Relaxed point defects in Cd2SnSiP4 (I-4)

Each is one defect in a periodic cell, named by the atoms that it adds and removes. Nearby atoms may have rearranged, and its site needn't be the most stable one. Unless it was free, the lattice is the bulk crystal's, which may come from another functional.

Rh in place of one Sn atom (Cd12P24RhSi6Sn5, charge +2, atomic moments summing to 0.6 μB), relaxed in r2SCAN:
48
Lattice="2.905 -8.7151 -5.527 2.905 8.7151 -5.527 8.7151 -2.905 5.527" pbc="T T T"
Cd 5.799 -2.903 -8.25
Si 8.668 0.034 -8.249
Cd 5.813 2.907 -8.249
P 4.225 -4.506 -6.976
P 7.267 -1.162 -6.862
P 4.373 1.144 -6.892
Sn 5.791 -5.81 -5.508
Cd 2.909 -2.859 -5.505
Cd 8.727 -2.908 -5.521
Rh 5.804 -0.013 -5.53
Cd 2.926 2.898 -5.547
Cd 8.68 2.879 -5.546
P 4.693 -1.444 -4.169
P 6.918 1.444 -4.194
P 12.948 -4.254 -4.065
P 4.476 -7.375 -4.023
P 7.108 -4.219 -4.048
P 10.382 -1.573 -4.046
P 4.5 4.244 -4.048
Cd 8.72 -5.808 -2.758
Si 5.855 -2.871 -2.753
Si 11.669 -2.947 -2.753
Cd 2.909 0.009 -2.785
Cd 8.699 -0.024 -2.813
Si 5.751 2.868 -2.769
Cd 8.71 5.811 -2.755
P 10.3 -10.013 -1.497
P 7.139 -7.412 -1.462
P 10.292 -4.189 -1.474
P 4.469 -4.143 -1.49
P 1.333 -1.604 -1.51
P 7.141 -1.569 -1.458
P 4.469 1.582 -1.45
P 10.273 1.587 -1.532
P 7.126 4.161 -1.516
Sn 8.753 -8.708 -0.014
Sn 2.889 -2.876 0.005
Sn 8.71 -2.899 0.002
Cd 0.009 0.007 -0.018
Sn 8.706 2.88 0
Cd 5.778 -0.02 0.065
P 10.041 -7.142 1.508
P 7.393 -4.495 1.468
P 4.138 -1.331 1.55
P 10.016 -1.322 1.471
P 7.418 1.328 1.495
Si 8.712 -5.814 2.747
Si 8.72 0.007 2.767

Ni in place of one Sn atom (Cd12NiP24Si6Sn5, charge -2, atomic moments summing to 1.5 μB), relaxed in r2SCAN:
48
Lattice="2.905 -8.7151 -5.527 2.905 8.7151 -5.527 8.7151 -2.905 5.527" pbc="T T T"
Cd 5.818 -0.011 -11.04
Cd 5.873 -2.843 -8.236
Si 8.643 -0.058 -8.231
Cd 5.745 2.807 -8.199
P 4.235 -4.507 -7.017
P 7.207 -1.131 -6.889
P 4.346 1.077 -6.894
Cd 8.622 -2.801 -5.588
Cd 2.997 2.806 -5.584
Sn 5.808 -5.819 -5.542
Sn 11.602 -0.001 -5.521
Ni 5.837 0.091 -5.495
Cd 8.65 2.852 -5.474
Sn 5.805 5.785 -5.543
Cd 2.979 -2.865 -5.45
P 4.697 -1.471 -4.222
P 7.09 -4.227 -4.055
P 6.987 1.498 -4.118
P 4.524 -7.385 -4.03
P 12.899 -4.247 -4.04
P 10.308 -1.577 -4.044
P 4.517 4.221 -4.037
Cd 3.026 -0.062 -2.864
Cd 8.699 -5.806 -2.76
Si 5.757 -2.866 -2.825
Cd 8.66 0.051 -2.82
Si 5.872 2.881 -2.794
Si 11.626 2.892 -2.762
Cd 8.708 5.794 -2.761
Si 11.643 -2.877 -2.742
P 10.289 -10.008 -1.482
P 7.119 -7.427 -1.481
P 4.476 -4.212 -1.502
P 10.304 -4.221 -1.484
P 1.352 -1.595 -1.507
P 7.13 -1.617 -1.496
P 4.494 1.619 -1.499
P 10.311 1.583 -1.473
P 7.114 4.227 -1.445
Sn 8.717 -2.912 -0.027
Cd 5.793 -0.015 0.003
Sn 8.721 2.906 -0.018
P 10.023 -7.155 1.494
P 7.43 -4.497 1.468
P 4.164 -1.341 1.494
P 10.022 -1.35 1.473
P 7.431 1.322 1.478
Si 8.734 -0.015 2.754

Ni in place of one Sn atom (Cd12NiP24Si6Sn5, atomic moments summing to 1.4 μB), loosely relaxed in r2SCAN:
48
Lattice="2.905 -8.7151 -5.527 2.905 8.7151 -5.527 8.7151 -2.905 5.527" pbc="T T T"
Cd 5.835 -2.875 -8.245
Si 8.644 0.011 -8.25
Cd 5.786 2.866 -8.237
P 4.232 -4.499 -6.994
P 7.197 -1.108 -6.889
P 4.436 1.091 -6.894
Cd 8.661 -2.836 -5.553
Cd 2.982 2.83 -5.563
Sn 5.811 -5.803 -5.533
Cd 2.961 -2.842 -5.46
Ni 5.807 -0.01 -5.512
Cd 8.643 2.832 -5.495
Sn 5.803 5.806 -5.528
P 4.701 -1.432 -4.187
P 6.909 1.432 -4.198
P 4.503 -7.362 -4.052
P 12.943 -4.259 -4.076
P 7.101 -4.206 -4.052
P 10.368 -1.578 -4.028
P 4.51 4.225 -4.041
Cd 8.713 -5.796 -2.761
Si 5.799 -2.855 -2.778
Cd 2.963 -0.037 -2.818
Cd 8.659 0.014 -2.836
Si 5.807 2.846 -2.792
Si 11.619 2.885 -2.773
Cd 8.714 5.797 -2.771
Si 11.694 -2.935 -2.736
P 10.296 -10.007 -1.501
P 7.134 -7.418 -1.478
P 4.478 -4.182 -1.489
P 10.303 -4.2 -1.476
P 1.343 -1.615 -1.509
P 7.141 -1.596 -1.466
P 4.474 1.59 -1.474
P 10.283 1.569 -1.509
P 7.117 4.189 -1.496
Sn 8.731 -8.711 -0.005
Sn 8.713 -2.912 0.001
Cd 0.018 0.006 -0.02
Cd 5.782 -0.02 0.041
Sn 8.709 2.891 -0.007
P 10.04 -7.144 1.49
P 7.403 -4.517 1.457
P 4.142 -1.337 1.531
P 10.027 -1.34 1.471
P 7.419 1.326 1.485
Si 8.732 0.005 2.757

Ni in place of one Sn atom (Cd12NiP24Si6Sn5, charge +2), relaxed in r2SCAN:
48
Lattice="2.905 -8.7151 -5.527 2.905 8.7151 -5.527 8.7151 -2.905 5.527" pbc="T T T"
Cd 5.817 -2.904 -8.248
Si 8.643 0.014 -8.236
Cd 5.795 2.889 -8.242
P 4.237 -4.496 -6.969
P 4.442 1.088 -6.863
P 7.208 -1.135 -6.846
Cd 2.959 2.862 -5.569
Sn 5.797 -5.811 -5.505
Cd 8.708 -2.886 -5.547
Cd 2.935 -2.838 -5.477
Ni 5.816 -0.018 -5.532
Cd 8.659 2.844 -5.528
P 4.726 -1.379 -4.206
P 6.88 1.391 -4.218
P 12.969 -4.262 -4.081
P 4.507 4.226 -4.055
P 4.474 -7.382 -4.029
P 7.119 -4.213 -4.049
P 10.385 -1.593 -4.033
Si 5.851 -2.845 -2.775
Cd 2.924 -0.005 -2.813
Cd 8.691 -0.012 -2.833
Si 5.768 2.848 -2.78
Cd 8.708 5.799 -2.771
Cd 8.713 -5.806 -2.747
Si 11.709 -2.955 -2.739
P 10.299 -10.022 -1.508
P 7.127 -7.433 -1.464
P 4.472 -4.151 -1.51
P 10.309 -4.19 -1.475
P 1.339 -1.609 -1.532
P 7.141 -1.558 -1.462
P 4.457 1.57 -1.466
P 10.281 1.575 -1.531
P 7.127 4.162 -1.519
Sn 8.75 -8.73 -0.008
Sn 2.891 -2.886 -0.006
Sn 8.713 -2.892 -0.002
Cd 0.021 0.004 -0.037
Sn 8.709 2.884 0.004
Cd 5.768 -0.015 0.063
P 7.394 -4.501 1.442
P 10.043 -7.148 1.491
P 4.131 -1.338 1.546
P 10.024 -1.316 1.462
P 7.413 1.329 1.499
Si 8.707 -5.823 2.733
Si 8.722 0.016 2.776

Ni in place of one Sn atom (Cd12NiP24Si6Sn5, charge -4), loosely relaxed in r2SCAN:
48
Lattice="2.905 -8.7151 -5.527 2.905 8.7151 -5.527 8.7151 -2.905 5.527" pbc="T T T"
Cd 5.823 -0.009 -11.013
Cd 5.922 -2.796 -8.214
Si 8.651 -0.101 -8.224
Cd 5.709 2.783 -8.168
P 4.24 -4.486 -7.01
P 7.217 -1.079 -6.851
P 4.401 1.071 -6.808
Cd 8.642 -2.792 -5.649
Cd 2.992 2.8 -5.622
Sn 5.809 -5.819 -5.533
Ni 5.821 -0.009 -5.541
Sn 11.578 0.015 -5.506
Sn 5.825 5.758 -5.536
Cd 3.012 -2.82 -5.402
Cd 8.585 2.799 -5.429
P 4.751 -1.408 -4.228
P 6.873 1.385 -4.221
P 7.106 -4.217 -4.075
P 4.537 -7.388 -4.013
P 12.892 -4.209 -3.998
P 10.293 -1.57 -4.034
P 4.508 4.219 -4.036
Si 5.72 -2.869 -2.858
Cd 3.038 -0.097 -2.87
Cd 8.601 0.093 -2.878
Si 5.89 2.833 -2.859
Si 11.615 2.893 -2.759
Cd 8.716 5.789 -2.767
Cd 8.701 -5.784 -2.747
Si 11.671 -2.796 -2.679
P 10.287 -9.996 -1.463
P 7.117 -7.426 -1.488
P 4.48 -4.24 -1.507
P 10.317 -4.199 -1.469
P 1.349 -1.611 -1.488
P 7.128 -1.644 -1.52
P 4.486 1.627 -1.51
P 10.288 1.595 -1.48
P 7.122 4.184 -1.477
Sn 8.713 -2.905 -0.019
Cd 5.815 -0.014 -0.039
Sn 8.735 2.936 -0.001
P 10.018 -7.137 1.495
P 7.417 -4.512 1.461
P 4.206 -1.346 1.468
P 10.022 -1.336 1.494
P 7.43 1.328 1.478
Si 8.734 0 2.77

Ni in place of one Sn atom (Cd12NiP24Si6Sn5, charge -3, atomic moments summing to 0.8 μB), loosely relaxed in r2SCAN:
48
Lattice="2.905 -8.7151 -5.527 2.905 8.7151 -5.527 8.7151 -2.905 5.527" pbc="T T T"
Cd 5.822 -0.01 -11.03
Si 8.667 -0.067 -8.256
Cd 5.906 -2.825 -8.23
Cd 5.74 2.784 -8.193
P 4.242 -4.497 -7.019
P 7.21 -1.072 -6.907
P 4.416 1.05 -6.859
Cd 8.614 -2.784 -5.63
Cd 3.02 2.779 -5.603
Sn 5.822 -5.81 -5.548
Ni 5.838 -0.015 -5.514
Sn 11.597 0.005 -5.522
Cd 8.627 2.818 -5.46
Sn 5.825 5.758 -5.541
Cd 2.989 -2.849 -5.428
P 4.691 -1.438 -4.206
P 6.933 1.43 -4.203
P 7.095 -4.208 -4.069
P 4.544 -7.382 -4.047
P 12.906 -4.239 -4.03
P 10.32 -1.589 -4.046
P 4.523 4.208 -4.037
Cd 8.634 0.059 -2.868
Cd 8.703 -5.785 -2.768
Si 5.731 -2.858 -2.84
Cd 3.004 -0.091 -2.844
Si 5.884 2.83 -2.834
Si 11.621 2.872 -2.761
Cd 8.719 5.783 -2.765
Si 11.674 -2.855 -2.71
P 10.296 -10.003 -1.479
P 7.136 -7.425 -1.499
P 4.487 -4.231 -1.513
P 10.309 -4.212 -1.478
P 1.339 -1.626 -1.485
P 7.137 -1.637 -1.512
P 4.489 1.611 -1.506
P 10.299 1.563 -1.477
P 7.114 4.197 -1.469
Sn 8.717 -2.915 -0.019
Cd 5.813 -0.02 -0.026
Sn 8.729 2.914 -0.014
P 10.026 -7.16 1.494
P 7.426 -4.518 1.466
P 4.199 -1.352 1.472
P 10.024 -1.347 1.482
P 7.427 1.324 1.471
Si 8.736 -0.004 2.753

Ni in place of one Sn atom (Cd12NiP24Si6Sn5, charge -1, atomic moments summing to 2.1 μB), loosely relaxed in r2SCAN:
48
Lattice="2.905 -8.7151 -5.527 2.905 8.7151 -5.527 8.7151 -2.905 5.527" pbc="T T T"
Cd 5.854 -2.844 -8.216
Si 8.661 -0.022 -8.243
Cd 5.772 2.843 -8.212
P 4.235 -4.505 -6.993
P 7.266 -1.134 -6.862
P 4.369 1.125 -6.868
Cd 8.678 -2.856 -5.571
Cd 2.961 2.848 -5.572
Sn 5.812 -5.811 -5.528
Cd 2.969 -2.842 -5.46
Ni 5.807 -0.011 -5.538
Cd 8.635 2.833 -5.496
Sn 5.805 5.801 -5.536
P 4.702 -1.444 -4.183
P 6.91 1.434 -4.198
P 4.514 -7.378 -4.036
P 7.11 -4.228 -4.05
P 12.925 -4.244 -4.048
P 10.346 -1.582 -4.034
P 4.498 4.245 -4.036
Cd 8.645 0.031 -2.851
Cd 8.717 -5.801 -2.755
Si 5.797 -2.864 -2.807
Cd 2.98 -0.045 -2.835
Si 5.811 2.852 -2.818
Si 11.619 2.887 -2.776
Cd 8.711 5.796 -2.768
Si 11.674 -2.893 -2.721
P 10.293 -10.007 -1.487
P 7.137 -7.424 -1.477
P 4.481 -4.184 -1.499
P 10.303 -4.198 -1.47
P 1.342 -1.609 -1.509
P 7.141 -1.607 -1.481
P 4.475 1.601 -1.485
P 10.279 1.582 -1.508
P 7.119 4.175 -1.502
Sn 8.719 -8.712 0.005
Sn 8.709 -2.909 -0.006
Cd 0.015 -0.003 -0.001
Cd 5.792 -0.014 0.015
Sn 8.717 2.903 -0.008
P 10.04 -7.148 1.495
P 7.405 -4.513 1.458
P 4.164 -1.335 1.505
P 10.018 -1.339 1.478
P 7.424 1.326 1.481
Si 8.729 0.001 2.761

Ni in place of one Sn atom (Cd12NiP24Si6Sn5, charge +1, atomic moments summing to 0.7 μB), relaxed in r2SCAN:
48
Lattice="2.905 -8.7151 -5.527 2.905 8.7151 -5.527 8.7151 -2.905 5.527" pbc="T T T"
Cd 5.826 -2.903 -8.258
Si 8.62 0.003 -8.236
Cd 5.786 2.875 -8.239
P 4.236 -4.504 -6.985
P 7.172 -1.146 -6.868
P 4.426 1.059 -6.883
Cd 8.679 -2.858 -5.55
Cd 2.972 2.841 -5.573
Sn 5.799 -5.803 -5.511
Cd 2.967 -2.84 -5.476
Ni 5.816 0.012 -5.519
Cd 8.652 2.833 -5.515
P 4.714 -1.392 -4.196
P 6.884 1.407 -4.174
P 12.953 -4.271 -4.086
P 4.512 4.216 -4.059
P 4.477 -7.378 -4.04
P 7.117 -4.212 -4.043
P 10.375 -1.583 -4.038
Si 11.694 -2.953 -2.758
Si 5.844 -2.836 -2.779
Cd 2.956 -0.001 -2.809
Cd 8.687 0.005 -2.828
Si 5.795 2.86 -2.774
Cd 8.71 -5.812 -2.749
P 10.297 -10.015 -1.51
P 7.117 -7.437 -1.472
P 4.472 -4.15 -1.51
P 10.311 -4.201 -1.478
P 1.348 -1.601 -1.528
P 7.15 -1.571 -1.452
P 4.474 1.59 -1.456
P 10.29 1.576 -1.516
P 7.127 4.189 -1.502
Sn 8.742 -8.721 -0.012
Sn 2.889 -2.894 -0.004
Sn 8.723 -2.907 0
Sn 8.706 2.888 -0.007
Cd 5.774 -0.017 0.063
P 7.402 -4.51 1.446
P 10.045 -7.143 1.491
P 4.125 -1.338 1.543
P 10.03 -1.327 1.466
P 7.419 1.327 1.492
Si 8.714 -5.821 2.746
Cd 5.808 -2.914 2.752
Si 8.731 0.009 2.763
Cd 8.724 -2.904 5.493

Ge in place of one P atom (Cd12GeP23Si6Sn6, charge +3), relaxed in r2SCAN:
48
Lattice="2.905 -8.7151 -5.527 2.905 8.7151 -5.527 8.7151 -2.905 5.527" pbc="T T T"
Si 8.644 -0.069 -8.37
Cd 5.726 -3.046 -8.275
Cd 5.747 2.917 -8.307
P 4.093 1.381 -7.069
P 7.341 -1.275 -6.98
P 4.178 -4.524 -6.914
Cd 8.654 -2.95 -5.47
Cd 2.909 -2.844 -5.458
Sn 11.7 -0.06 -5.451
Sn 5.673 0.285 -5.544
Sn 5.722 -5.821 -5.444
Ge 8.287 0.282 -5.203
P 10.402 -1.718 -4.059
P 4.545 -1.45 -4.081
P 4.547 4.213 -4.099
P 4.436 -7.411 -4.015
P 12.958 -4.291 -3.992
P 7.047 -4.243 -3.993
Si 5.788 -2.802 -2.8
Cd 2.866 0.021 -2.789
Si 11.576 2.915 -2.751
Cd 8.696 -5.725 -2.705
Si 11.628 -3.011 -2.721
Cd 8.977 -0.218 -2.566
Si 5.528 3.263 -2.408
P 4.395 -4.108 -1.577
P 10.273 -10.031 -1.465
P 1.293 -1.583 -1.495
P 7.119 -1.548 -1.471
P 10.211 1.67 -1.461
P 7.02 -7.569 -1.38
P 10.251 -4.189 -1.394
P 4.424 1.651 -1.441
P 7.193 4.245 -1.446
Cd 6.054 -5.443 -0.309
Sn 2.885 -2.832 -0.028
Sn 8.687 -2.84 0.045
Cd 11.506 0.03 0.02
Cd 5.823 0.07 0.003
Cd 11.579 5.78 0.006
Sn 8.671 2.886 0.114
P 4.198 -1.294 1.427
P 9.972 -7.094 1.496
P 7.379 -4.428 1.529
P 9.969 -1.28 1.531
P 7.338 1.346 1.586
Cd 5.769 -2.818 2.741
Si 8.675 0.014 2.826

Ge in place of one P atom (Cd24GeP47Si12Sn12, charge -1), relaxed in r2SCAN:
96
Lattice="-8.7151 -8.7151 -5.527 8.7151 -8.7151 -5.527 5.8101 -5.8101 11.0539" pbc="T T T"
P 1.621 -16.093 -9.573
Cd -0.013 -14.549 -8.265
P 1.565 -18.733 -7.037
P -4.222 -12.922 -7.008
P 1.581 -12.895 -7.041
Cd 2.923 -14.498 -5.575
Cd 2.89 -20.306 -5.536
Sn 0.042 -17.402 -5.508
Cd -2.869 -14.539 -5.531
Sn 0 -11.641 -5.527
Sn 5.827 -11.614 -5.522
Cd 2.891 -8.727 -5.533
P 4.537 -13.188 -4.065
P -4.523 -10.041 -4.066
P 7.104 -10.027 -4.057
P -1.277 -7.389 -4.059
P 4.497 -7.404 -4.052
P 4.537 -19.02 -4.044
Ge 1.411 -15.826 -4.025
P -1.313 -13.169 -4.029
P 1.287 -10.061 -4.048
Cd 2.928 -17.462 -2.759
Si 5.812 -14.515 -2.757
Cd -2.915 -11.602 -2.77
Cd 2.9 -11.648 -2.763
Cd 8.722 -11.615 -2.788
Si -5.811 -8.725 -2.766
Si 0.004 -8.724 -2.763
Si 5.795 -8.718 -2.764
Cd -2.894 -5.81 -2.782
Cd 2.908 -5.808 -2.769
Si -0.007 -14.491 -2.732
P 4.485 -21.625 -1.473
P -1.344 -15.788 -1.457
P 4.506 -15.811 -1.459
P 7.15 -13.213 -1.498
P -1.328 -10.005 -1.469
P 4.477 -10.025 -1.482
P 7.128 -7.462 -1.485
P -4.462 -7.425 -1.516
P 1.335 -7.429 -1.485
P -1.322 -4.202 -1.48
P 1.311 -13.189 -1.435
Cd 0.003 -17.421 -0.026
Cd 5.817 -17.432 0.018
Sn 2.899 -14.52 -0.015
Sn 8.721 -14.5 -0.012
Cd -0.003 -11.595 0.04
Cd 5.809 -11.632 0.009
Sn -2.918 -8.709 -0.004
Sn 2.917 -8.714 -0.001
Cd -0.003 -5.826 -0.003
Sn 2.911 -2.916 -0.008
P 4.195 -18.773 1.482
P 1.621 -16.107 1.47
P 7.438 -16.078 1.467
P -1.61 -12.963 1.494
P 4.182 -12.954 1.482
P 10.011 -12.941 1.481
P 1.622 -10.265 1.502
P 7.428 -10.311 1.454
P -1.623 -7.14 1.482
P 4.212 -7.14 1.479
P 1.62 -4.494 1.464
Cd 5.856 -8.715 2.749
Si 2.91 -17.434 2.76
Si 8.717 -17.407 2.753
Cd 0.016 -14.535 2.758
Cd 5.806 -14.524 2.756
Cd 11.612 -14.515 2.776
Si -2.894 -11.626 2.767
Si 2.912 -11.61 2.77
Si 8.707 -11.616 2.762
Cd -0.004 -8.7 2.774
Si 2.918 -5.808 2.761
P 4.244 -16.145 4.04
P 1.584 -12.909 4.049
P 7.387 -12.921 4.044
P 4.25 -10.317 4.044
P 1.585 -7.092 4.05
P 10.049 -16.139 4.053
P -1.572 -10.327 4.051
P 10.049 -10.349 4.059
P 4.228 -4.507 4.054
Cd -2.894 -14.517 5.527
Cd 2.915 -14.534 5.519
Sn 0.005 -11.618 5.528
Sn 5.821 -11.62 5.519
Sn 11.606 -11.636 5.538
Cd 2.911 -8.714 5.524
Sn 5.792 -5.813 5.542
P 1.291 -10.036 7.003
P 7.106 -10.037 6.999
P 4.505 -7.384 7.027
Si 5.812 -8.716 8.292
P 7.144 -7.425 9.574

Ge in place of one P atom (Cd24GeP47Si12Sn12, charge +1), relaxed in r2SCAN:
96
Lattice="-8.7151 -8.7151 -5.527 8.7151 -8.7151 -5.527 5.8101 -5.8101 11.0539" pbc="T T T"
P 1.589 -16.076 -9.583
Cd -0.027 -14.525 -8.289
P 1.614 -12.898 -7.082
P 1.539 -18.715 -7.034
P -4.23 -12.917 -6.978
Cd 3.032 -14.455 -5.621
Sn 0.078 -11.644 -5.542
Sn 5.801 -11.6 -5.547
Ge 1.013 -15.399 -4.301
P -0.833 -13.68 -4.292
P 4.535 -19.038 -4.103
P -4.566 -10.001 -4.1
P 7.08 -10.026 -4.078
P -1.282 -7.396 -4.053
P 4.475 -7.365 -4.079
P 4.527 -13.159 -4.048
P 1.313 -10.059 -4.04
Si 5.81 -14.506 -2.79
Cd 8.69 -11.607 -2.801
Si -5.85 -8.697 -2.777
Si 0.007 -8.73 -2.777
Si 5.767 -8.71 -2.811
Cd -2.899 -5.799 -2.798
Cd 2.89 -11.644 -2.742
Cd 2.899 -5.822 -2.733
Cd 3.088 -17.545 -2.625
Cd -3.105 -11.472 -2.621
Si 0.005 -14.534 -2.377
P 4.451 -21.595 -1.465
P 4.452 -15.755 -1.48
P 7.129 -13.22 -1.503
P -1.315 -10.042 -1.491
P 4.461 -10.007 -1.498
P -4.459 -7.439 -1.524
P 1.315 -7.448 -1.466
P 7.083 -7.445 -1.534
P -1.347 -4.205 -1.471
P -1.4 -15.849 -1.311
P 1.336 -13.148 -1.291
Cd 5.796 -23.217 -0.006
Sn 2.873 -20.298 -0.002
Cd 5.79 -17.404 -0.002
Sn 8.707 -14.489 -0.014
Cd 5.777 -11.633 -0.022
Cd 11.581 -11.614 -0.042
Sn -2.899 -8.711 -0.021
Sn 2.907 -8.726 0.002
Sn 8.651 -8.711 -0.03
Cd 5.775 -5.852 -0.007
Cd -0.007 -5.814 -0.005
Sn 2.88 -2.914 -0.009
Sn 2.909 -14.512 0.089
Cd -0.029 -11.548 0.136
P 7.416 -16.068 1.448
P 7.38 -10.299 1.45
P 4.187 -18.744 1.479
P 1.618 -16.107 1.531
P -1.627 -12.947 1.534
P 4.22 -12.941 1.529
P 9.998 -12.924 1.472
P 1.631 -10.247 1.541
P 4.194 -7.153 1.493
P -1.619 -7.146 1.473
P 1.604 -4.484 1.474
Si 8.722 -17.4 2.711
Si 8.696 -11.587 2.734
Si 2.895 -5.813 2.749
Si 2.916 -17.438 2.796
Cd 0.001 -14.526 2.798
Cd 5.829 -14.528 2.796
Cd 11.58 -14.492 2.798
Si -2.916 -11.609 2.79
Si 2.915 -11.606 2.796
Cd -0.003 -8.684 2.798
Cd 5.823 -8.718 2.767
P 10.026 -16.13 4.036
P 7.402 -12.882 4.047
P 10.011 -10.264 4.021
P 4.242 -4.549 4.049
P 4.258 -16.166 4.082
P 1.573 -12.897 4.06
P -1.589 -10.304 4.054
P 4.251 -10.319 4.071
P 1.58 -7.074 4.064
Cd 2.922 -14.517 5.513
Cd 8.7 -14.526 5.505
Sn -0.011 -11.605 5.526
Sn 5.822 -11.618 5.538
Cd 2.909 -8.701 5.518
Cd 8.713 -8.742 5.621
Sn 5.757 -5.805 5.633
P 1.298 -10.031 6.979
P 7.084 -10.062 7.057
P 4.461 -7.384 7.068
Si 5.789 -8.714 8.315
P 7.122 -7.418 9.583

Ge in place of one P atom (Cd24GeP47Si12Sn12, atomic moments summing to 0.5 μB), relaxed in r2SCAN:
96
Lattice="-8.7151 -8.7151 -5.527 8.7151 -8.7151 -5.527 5.8101 -5.8101 11.0539" pbc="T T T"
P 1.606 -16.091 -9.576
Cd -0.022 -14.541 -8.284
P 1.551 -18.739 -7.037
P -4.23 -12.915 -7.005
P 1.567 -12.937 -6.988
Cd 3.03 -14.514 -5.571
Sn -0.012 -11.627 -5.513
Sn 5.819 -11.606 -5.53
Cd -2.905 -8.722 -5.529
P 4.548 -19.041 -4.073
P -4.534 -10.041 -4.063
P 1.286 -10.048 -4.051
P 7.097 -10.029 -4.051
P -1.284 -7.392 -4.055
P 4.5 -7.376 -4.072
Ge 1.352 -15.829 -4.023
P -1.326 -13.169 -4.033
P 4.535 -13.169 -4.031
Si 5.821 -14.514 -2.759
Cd -2.929 -11.596 -2.762
Cd 2.885 -11.622 -2.753
Cd 8.711 -11.627 -2.788
Si -5.832 -8.728 -2.774
Si 0.003 -8.718 -2.76
Si 5.789 -8.703 -2.779
Cd -2.893 -5.806 -2.787
Cd 2.902 -5.806 -2.763
Cd 3.037 -17.47 -2.747
Si -0.047 -14.461 -2.691
P 4.475 -21.62 -1.476
P 7.144 -13.224 -1.481
P -1.323 -10.011 -1.475
P 4.469 -10.005 -1.488
P -4.456 -7.45 -1.525
P 1.33 -7.423 -1.482
P 7.117 -7.438 -1.496
P -1.33 -4.202 -1.477
P -1.354 -15.799 -1.448
P 4.498 -15.789 -1.45
P 1.302 -13.177 -1.423
Cd 5.808 -23.232 0.001
Sn 2.895 -20.318 -0.014
Cd 5.813 -17.434 0.017
Sn 2.882 -14.505 0.009
Sn 8.715 -14.516 0.005
Cd 5.788 -11.629 -0.009
Cd 11.592 -11.608 -0.02
Sn -2.898 -8.715 -0.01
Sn 2.907 -8.71 0.003
Sn 8.705 -8.715 -0.014
Cd -0.003 -5.82 -0.004
Cd 5.817 -5.821 -0.002
Sn 2.901 -2.914 -0.003
Cd -0.013 -11.583 0.058
P 4.19 -18.761 1.48
P 1.614 -16.103 1.481
P 7.424 -16.096 1.491
P -1.612 -12.965 1.496
P 4.183 -12.946 1.489
P 10 -12.939 1.483
P 1.619 -10.261 1.507
P 7.398 -10.302 1.454
P -1.621 -7.14 1.481
P 4.197 -7.136 1.483
P 1.612 -4.493 1.469
Si 8.698 -11.6 2.743
Si 2.906 -17.429 2.768
Si 8.708 -17.44 2.777
Cd 0.007 -14.534 2.771
Cd 5.811 -14.513 2.768
Cd 11.602 -14.516 2.776
Si -2.891 -11.63 2.772
Si 2.905 -11.606 2.778
Cd -0.004 -8.698 2.782
Cd 5.825 -8.71 2.756
Si 2.906 -5.807 2.767
P 4.242 -16.138 4.045
P 10.036 -10.284 4.012
P 10.033 -16.141 4.055
P 1.579 -12.911 4.051
P 7.395 -12.896 4.05
P -1.577 -10.323 4.052
P 4.24 -10.315 4.054
P 1.577 -7.092 4.059
P 4.227 -4.509 4.053
Cd 8.699 -14.527 5.522
Sn -0.002 -11.622 5.527
Sn 5.811 -11.615 5.527
Cd 2.9 -8.713 5.532
Cd 8.703 -8.702 5.532
Sn 5.784 -5.809 5.55
P 1.281 -10.044 7.007
P 7.095 -10.039 7.01
P 4.496 -7.383 7.028
Si 5.804 -8.71 8.298
P 7.136 -7.423 9.58
